Relaxed surfaces of ZnSnN2 (P31m)

Miller indices refer to the conventional cell with roughly a = 11.7 Å, c = 5.5 Å. A slab's termination, or an adsorbate's site, needn't be the most stable one. Unless it was free, the lattice is the bulk crystal's, which may come from another functional.

A (10-10) slab (48 N, 24 Sn and 24 Zn atoms), relaxed in r2SCAN+rVV10:
96
Lattice="5.465 0 0 0 11.6586 0 0 0 34.5448" pbc="T T F"
N 2 8.762 7.139
N 4.789 6.84 7.189
Sn 2.799 6.925 7.305
Zn 0.105 8.611 7.425
N 2.025 5.787 8.797
Sn 5.424 5.756 8.837
N 4.785 9.749 8.848
Sn 2.712 9.788 8.789
N 2.004 0.022 8.851
N 4.715 3.874 8.92
Zn 0.113 11.528 9.17
Zn 2.829 4.073 9.273
Sn 2.719 0.959 10.503
N 4.756 6.784 10.526
N 2.08 8.747 10.501
N 4.782 0.973 10.571
N 2.042 2.894 10.599
Sn 5.449 2.937 10.559
Sn 0.009 8.699 10.56
Zn 2.728 6.802 10.702
Zn 0.035 5.811 12.209
N 2.001 5.819 12.196
Zn 2.72 9.69 12.191
N 4.773 9.717 12.211
N 2.046 11.633 12.219
N 4.751 3.882 12.26
Zn 2.713 4.014 12.288
Zn 0.002 11.629 12.253
Zn 2.711 6.729 13.767
Sn 2.743 0.979 13.856
N 4.809 0.955 13.928
Sn 0 2.925 13.92
N 2.068 2.911 13.945
N 4.755 6.793 13.889
N 2.07 8.747 13.884
Sn 5.464 8.723 13.884
N 2.055 0 15.592
Zn 2.735 3.908 15.574
N 4.777 3.886 15.612
N 2.071 5.828 15.58
Sn 5.464 5.829 15.561
Sn 2.742 9.674 15.582
N 4.809 9.72 15.585
Zn 5.436 11.653 15.599
Sn 2.744 6.827 17.239
Sn 2.744 0.997 17.306
N 4.811 0.973 17.268
N 2.046 2.933 17.255
Zn 5.464 2.931 17.257
N 4.811 6.802 17.277
N 2.046 8.762 17.29
Zn 5.464 8.76 17.287
Zn 5.436 5.823 18.946
N 4.777 9.715 18.933
Sn 5.464 -0.001 18.984
Sn 2.742 3.845 18.963
N 4.809 3.891 18.96
N 2.055 5.829 18.953
Zn 2.735 9.737 18.971
N 2.071 11.657 18.965
N 4.809 6.784 20.616
N 2.068 8.74 20.6
Sn 0 8.755 20.624
N 4.755 0.963 20.656
N 2.07 2.918 20.661
Sn 5.464 2.893 20.661
Sn 2.743 6.809 20.689
Zn 2.711 0.9 20.778
N 4.773 3.887 22.333
Zn 0.002 5.799 22.292
N 2.046 5.804 22.326
N 4.751 9.711 22.285
Zn 2.713 9.843 22.256
Zn 0.035 11.641 22.336
N 2.001 11.648 22.349
Zn 2.72 3.861 22.354
Zn 2.728 0.973 23.843
N 2.042 8.723 23.946
N 4.756 0.955 24.019
Sn 0.009 2.87 23.985
N 2.08 2.918 24.044
Sn 2.719 6.788 24.042
N 4.782 6.802 23.974
Sn 5.449 8.766 23.986
Zn 2.829 9.903 25.272
Zn 0.113 5.699 25.375
N 4.715 9.703 25.624
N 4.785 3.92 25.697
N 2.004 5.851 25.693
N 2.025 11.616 25.747
Sn 5.424 11.585 25.708
Sn 2.712 3.959 25.756
Zn 0.105 2.782 27.119
Sn 2.799 1.096 27.24
N 4.789 1.01 27.355
N 2 2.932 27.405

A (10-10) slab (48 N, 24 Sn and 24 Zn atoms), relaxed in r2SCAN+rVV10 with the first 48 atoms held:
96
Lattice="5.465 0 0 0 11.6586 0 0 0 32.8369" pbc="T T F"
N 4.753 3.891 12.224
Zn 2.712 4.032 12.224
Zn 0.04 5.829 12.224
N 1.999 5.829 12.224
Zn 2.734 9.668 12.224
N 4.776 9.716 12.224
N 2.047 11.617 12.224
Zn 5.463 11.623 12.224
Zn 2.712 6.728 13.78
Sn 2.744 0.982 13.867
N 4.811 0.959 13.91
Sn 0.001 2.933 13.895
N 2.07 2.913 13.911
N 4.753 6.798 13.902
Sn 0.001 8.725 13.896
N 2.07 8.749 13.906
Zn 2.734 3.91 15.549
N 2.052 0 15.59
Zn 5.434 0 15.59
N 4.776 3.886 15.59
Sn 0.001 5.83 15.568
N 2.07 5.826 15.593
Sn 2.744 9.676 15.6
N 4.811 9.725 15.598
N 2.047 2.935 17.237
Zn 5.463 2.932 17.242
Sn 2.744 6.83 17.243
Sn 2.744 1.001 17.302
N 4.811 0.975 17.26
N 4.811 6.804 17.285
N 2.047 8.765 17.308
Zn 5.463 8.762 17.303
Sn 2.744 3.846 18.944
N 4.811 3.895 18.946
Sn 0.001 0.001 18.977
N 2.052 5.829 18.955
Zn 5.434 5.829 18.955
Zn 2.734 9.739 18.996
N 4.776 9.715 18.954
N 2.07 11.656 18.952
N 4.753 0.969 20.643
Sn 0.001 2.895 20.648
N 2.07 2.919 20.639
N 4.811 6.789 20.634
N 2.07 8.742 20.633
Sn 0.001 8.763 20.649
Sn 2.744 6.811 20.678
Zn 2.712 0.898 20.765
N 4.848 0.974 7.16
Sn 2.904 1.281 7.218
N 2.001 3.037 7.175
N 4.79 6.823 7.211
N 2.012 8.733 7.154
Sn 2.791 6.868 7.302
Zn 0.15 2.727 7.436
Zn 0.107 8.604 7.422
N 2.058 0.03 8.801
Zn 5.447 0.011 8.77
Sn 2.743 9.725 8.805
Zn 2.715 3.874 8.86
N 4.753 3.86 8.879
N 2.055 5.789 8.87
Sn 5.445 5.784 8.876
N 4.809 9.739 8.86
N 4.812 0.935 10.544
N 2.084 8.764 10.524
Sn 2.742 0.969 10.564
Sn 0 2.905 10.573
N 2.07 2.908 10.566
N 4.761 6.793 10.551
Sn 0.012 8.725 10.562
Zn 2.727 6.757 10.685
Zn 2.731 3.879 22.3
N 4.775 3.89 22.315
Zn 0.004 5.802 22.307
N 2.053 5.819 22.339
N 4.75 9.711 22.313
Zn 2.713 9.851 22.294
Zn 0.034 11.639 22.302
N 1.994 11.651 22.311
Zn 2.69 0.899 23.902
N 4.721 0.959 23.999
N 2.052 2.877 23.974
Sn 5.448 2.86 23.987
N 4.785 6.81 24.003
N 2.052 8.754 24.019
Sn 5.45 8.773 24.024
Sn 2.721 6.823 24.054
Zn 0.101 5.672 25.394
Zn 2.815 10.023 25.366
Sn 2.798 3.953 25.535
Sn 0.149 11.57 25.537
N 4.795 3.902 25.647
N 4.709 9.764 25.641
N 2.108 0.12 25.699
N 1.997 5.796 25.691

A (11-20) slab (48 N, 24 Sn and 24 Zn atoms), relaxed in r2SCAN+rVV10 with the first 48 atoms held:
96
Lattice="5.465 0 0 0 20.1932 0 0 0 24.183" pbc="T T F"
Sn 2.744 1.643 10.19
N 4.811 1.686 10.213
N 4.811 5.036 10.198
Sn 2.744 5.077 10.172
N 4.753 8.418 10.204
N 4.753 11.775 10.204
Sn 2.744 15.116 10.172
N 4.811 15.157 10.198
N 4.811 18.507 10.213
Sn 2.744 18.55 10.19
Zn 2.712 8.541 10.274
Zn 2.712 11.653 10.274
N 2.047 0 11.214
Zn 5.463 0 11.208
N 2.052 3.366 11.172
Zn 5.434 3.366 11.172
N 2.07 6.727 11.175
Sn 0.001 6.753 11.172
Zn 0.04 10.097 11.172
N 1.999 10.097 11.172
Sn 0.001 13.44 11.172
N 2.07 13.466 11.175
N 2.052 16.828 11.172
Zn 5.434 16.828 11.172
Zn 2.712 10.097 12.969
N 4.776 0 13.115
N 4.811 3.374 13.106
N 4.776 6.73 13.116
Zn 2.734 6.772 13.092
N 4.753 10.097 13.11
Zn 2.734 13.421 13.092
N 4.776 13.463 13.116
N 4.811 16.819 13.106
Zn 2.734 0 13.163
Sn 2.744 3.376 13.155
Sn 2.744 16.817 13.155
Sn 0.001 1.672 14.106
N 2.07 1.682 14.082
N 2.047 5.084 14.066
Zn 5.463 5.079 14.069
Sn 0.001 8.425 14.068
N 2.07 8.409 14.089
Sn 0.001 11.768 14.068
N 2.07 11.784 14.089
N 2.047 15.109 14.066
Zn 5.463 15.114 14.069
Sn 0.001 18.521 14.106
N 2.07 18.511 14.082
N 4.726 0 7.31
N 4.738 3.392 7.267
N 4.72 10.097 7.325
N 4.738 16.802 7.267
Sn 2.802 6.709 7.366
N 4.789 6.696 7.363
Sn 2.802 13.484 7.366
N 4.789 13.497 7.363
Zn 2.835 0 7.55
Zn 2.88 3.345 7.543
Zn 2.88 16.848 7.543
Zn 2.836 10.097 7.7
Sn 5.405 1.723 8.138
Zn 5.427 4.954 8.14
Zn 5.427 15.239 8.14
Sn 5.405 18.47 8.138
N 2.021 1.685 8.243
N 1.995 5.027 8.217
N 2.023 8.397 8.219
Sn 5.419 8.434 8.233
N 2.023 11.796 8.219
Sn 5.419 11.759 8.233
N 1.995 15.166 8.217
N 2.021 18.508 8.243
Zn 2.682 1.57 16.149
N 4.701 1.678 16.067
N 4.767 5.045 16.073
Sn 2.691 5.096 16.069
Sn 2.689 8.431 16.097
N 4.766 8.413 16.057
Sn 2.689 11.762 16.097
N 4.766 11.78 16.057
Sn 2.691 15.098 16.069
N 4.767 15.148 16.073
N 4.701 18.516 16.067
Zn 2.682 18.623 16.149
Zn 0.112 6.736 16.685
Zn 0.11 10.097 16.732
Zn 0.112 13.457 16.685
Zn 0.109 0 16.752
N 1.954 0 16.916
Sn 0.071 3.337 16.926
N 2.061 3.34 16.909
Sn 0.071 16.856 16.926
N 2.061 16.853 16.909
N 2.004 6.745 17.003
N 2.004 10.097 17.027
N 2.004 13.449 17.003

A (21-30) slab (72 N, 36 Sn and 36 Zn atoms), relaxed in r2SCAN+rVV10 with the first 72 atoms held:
144
Lattice="5.465 0 0 0 30.8457 0 0 0 28.3239" pbc="T T F"
Zn 2.734 1.478 11.649
N 4.776 1.469 11.602
N 2.047 6.641 11.576
Zn 5.463 6.637 11.58
Sn 2.744 16.915 11.569
N 4.811 16.879 11.602
Zn 0.04 22.033 11.603
N 1.999 22.033 11.603
N 2.07 3.303 12.235
Sn 2.744 13.546 12.236
Sn 0.001 18.749 12.234
N 2.07 18.725 12.243
N 4.811 28.999 12.232
Sn 0.001 3.298 12.26
N 4.811 13.593 12.25
Sn 2.744 29.007 12.28
Sn 0.001 0.014 12.892
N 2.07 0 12.87
Sn 2.744 10.319 12.857
N 4.811 10.281 12.888
N 2.052 15.423 12.875
Zn 5.434 15.423 12.875
Zn 2.734 25.66 12.86
N 4.776 25.706 12.875
Zn 2.712 22.372 13.367
Sn 2.744 6.943 13.488
N 4.811 6.989 13.506
Zn 5.463 12.125 13.546
N 4.753 22.399 13.506
N 2.047 27.502 13.498
Zn 5.463 27.507 13.499
N 2.047 12.126 13.552
N 2.052 8.813 14.147
Zn 5.434 8.813 14.147
Zn 2.734 19.131 14.116
N 4.776 19.094 14.148
Sn 0.001 24.221 14.131
N 2.07 24.241 14.148
Zn 2.712 3.562 14.243
N 4.753 3.668 14.151
N 4.753 0.372 14.785
Zn 2.712 0.505 14.831
Sn 0.001 5.486 14.787
N 2.07 5.512 14.785
Sn 2.744 15.808 14.82
N 4.811 15.797 14.772
Sn 0.001 20.939 14.763
N 2.07 20.927 14.786
Zn 0.04 2.203 15.419
N 1.999 2.203 15.419
N 4.776 12.485 15.418
N 2.047 17.657 15.392
Zn 5.463 17.653 15.396
Sn 2.744 27.931 15.385
N 4.811 27.895 15.418
Zn 2.734 12.494 15.465
N 4.811 9.17 16.048
Sn 2.744 9.177 16.096
Sn 0.001 14.315 16.076
N 2.07 14.32 16.051
Sn 2.744 24.562 16.052
N 4.811 24.609 16.067
N 2.07 29.741 16.059
Sn 0.001 29.765 16.05
Zn 2.734 5.831 16.676
N 4.776 5.876 16.691
Sn 0.001 11.03 16.708
N 2.07 11.016 16.686
Sn 2.744 21.335 16.673
N 4.811 21.297 16.704
N 2.052 26.439 16.691
Zn 5.434 26.439 16.691
N 4.807 24.656 7.193
Sn 2.821 24.712 7.349
N 4.728 21.299 7.829
N 2.023 26.499 7.785
Zn 0.129 26.252 7.995
Zn 2.848 21.378 8.23
N 2.039 23.136 8.367
Sn 5.439 23.096 8.397
Sn 2.805 17.996 8.511
N 4.793 17.978 8.527
N 4.745 14.702 9.039
Sn 5.432 19.846 9.046
N 2.036 19.807 9.057
Zn 2.886 14.718 9.317
Zn 5.435 16.404 9.594
N 4.74 11.373 9.721
N 2.002 16.494 9.659
N 4.809 26.85 9.709
Sn 2.737 26.929 9.688
Zn 2.849 11.432 9.955
Sn 5.411 13.226 10.207
N 2.028 13.214 10.315
N 4.769 23.499 10.33
N 4.782 8.008 10.379
N 2.053 28.698 10.373
Zn 2.737 23.459 10.505
Zn 2.92 8.153 10.583
Zn 0.16 28.436 10.563
Sn 5.421 9.835 10.862
N 2.096 25.357 10.936
N 2.038 9.905 10.95
N 4.762 20.213 10.985
Sn 0.025 25.302 10.985
Sn 2.841 4.81 11.073
N 4.826 4.82 11.06
Zn 2.742 20.32 11.093
Zn 0.163 23.09 17.042
Zn 2.742 2.617 17.165
N 4.769 2.545 17.337
Zn 0.027 7.682 17.275
N 2.064 7.676 17.317
N 2.056 23.124 17.311
N 4.789 18.011 17.371
Sn 2.712 18.062 17.351
Zn 0.16 19.784 17.646
Zn 2.868 30.38 17.692
Sn 0.019 4.368 17.916
N 2.051 19.869 17.924
N 4.757 30.097 17.932
N 2.09 4.399 17.982
N 4.713 14.697 18.006
Zn 2.695 14.61 18.102
Sn 0.098 16.487 18.503
N 2.083 16.496 18.514
N 2.053 1.047 18.635
Sn 5.45 1.016 18.596
N 4.71 11.404 18.629
Zn 2.691 11.528 18.69
Zn 0.119 13.173 18.99
N 1.965 13.214 19.152
Sn 2.713 8.071 19.278
N 4.786 8.112 19.251
N 2.065 9.94 19.763
Sn 0.069 9.952 19.827
Sn 2.725 4.823 19.938
N 4.797 4.804 19.877
Zn 0.13 6.575 20.162
Sn 2.824 1.642 20.414
N 4.811 1.517 20.506
N 2.018 6.627 20.516
Zn 0.124 3.266 20.856
N 2.019 3.322 21.172
